Relaxed structures: amorphous Si93Zn7 oxide

A learned potential made each cell by melting and quenching, and DFT then relaxed it at 0 K.

A cell of the glass, with its volume free (O65Si31Zn3), relaxed in r2SCAN+rVV10:
99
Lattice="11.5308 0 0 0 11.5308 0 0 0 11.5308" pbc="T T T"
Si 6.902 1.367 0.148
O 4.182 7.156 0.205
Si 10.674 9.404 0.164
Si 6.096 4.224 0.311
O 4.465 4.502 0.299
Si 6.034 10.189 0.283
Si 3.546 8.611 0.443
Si 9.89 6.753 0.836
O 9.604 8.365 0.787
O 4.638 9.697 0.897
O 10.307 1.174 1.165
Si 10.717 2.769 1.177
O 11.413 10.258 1.337
O 7.226 10.184 1.355
O 11.357 6.5 1.464
O 9.404 3.578 1.651
O 6.848 4.305 1.722
O 7.058 1.49 1.765
O 8.766 6.12 1.817
O 2.583 8.58 1.781
Si 10.618 11.429 2.146
O 0.42 2.896 2.208
Si 8.345 4.638 2.264
Zn 0.934 7.466 2.504
O 9.343 10.644 2.78
Si 7.792 10.196 2.864
O 4.881 1.014 3.178
O 0.045 0.475 3.294
Si 6.484 1.207 3.266
Si 3.05 9.004 3.348
O 2.406 1.613 3.352
Si 0.831 1.9 3.396
O 4.59 8.553 3.51
O 7.336 8.788 3.545
O 3.022 10.597 3.625
O 7.07 11.323 3.763
Si 3.508 0.596 3.916
O 8.216 4.546 3.866
O 1.836 8.151 4.073
O 6.99 2.292 4.337
Si 5.974 8.418 4.362
O 3.488 5.999 4.548
O 0.362 2.634 4.74
O 5.602 4.386 4.738
Si 7.12 3.834 4.824
O 6.04 6.904 4.877
Si 4.908 5.769 5.217
O 3.674 0.842 5.512
Zn 2.041 6.577 5.513
O 5.851 9.447 5.596
O 0.677 0.371 6.094
Si 0.25 1.925 6.175
O 7.652 4.108 6.319
O 10.246 2.088 6.682
O 4.721 5.81 6.847
O 0.953 6.046 6.854
Si 3.989 0.289 6.986
Si 5.402 9.948 7.04
O 1.287 2.729 7.12
O 3.733 10.165 7.093
O 5.611 0.06 7.222
Zn 0.895 10.973 7.566
Si 7.567 4.1 7.932
O 3.514 3.743 7.993
O 3.167 1.134 8.086
O 6.095 8.991 8.118
Si 9.739 2.204 8.209
Si 2.432 2.595 8.233
Si 4.622 4.892 8.159
O 8.207 2.673 8.364
O 6.032 4.15 8.417
Si 0.571 6.378 8.365
O 10.534 6.829 8.486
O 8.392 5.308 8.605
O 1.524 7.613 8.847
O 9.928 0.744 8.893
O 10.667 3.3 8.909
O 1.016 10.245 9.131
O 7.983 10.509 9.069
O 8.242 7.845 9.249
Si 9.186 6.52 9.323
Si 7.233 9.086 9.272
O 4.212 5.84 9.418
O 0.797 5.179 9.475
O 1.669 2.715 9.66
Si 1.401 8.877 9.829
Si 0.358 3.676 9.882
Si 9.001 11.44 9.918
O 2.781 9.076 10.66
O 6.421 9.132 10.665
O 9.919 10.447 10.761
O 8.253 0.95 10.901
Si 4.725 5.88 10.942
O 9.611 6.169 10.859
O 0.248 8.532 10.927
O 6.37 5.621 10.979
O 6.441 2.816 11.134
O 5.832 0.192 11.319
O 11.294 3.401 11.351
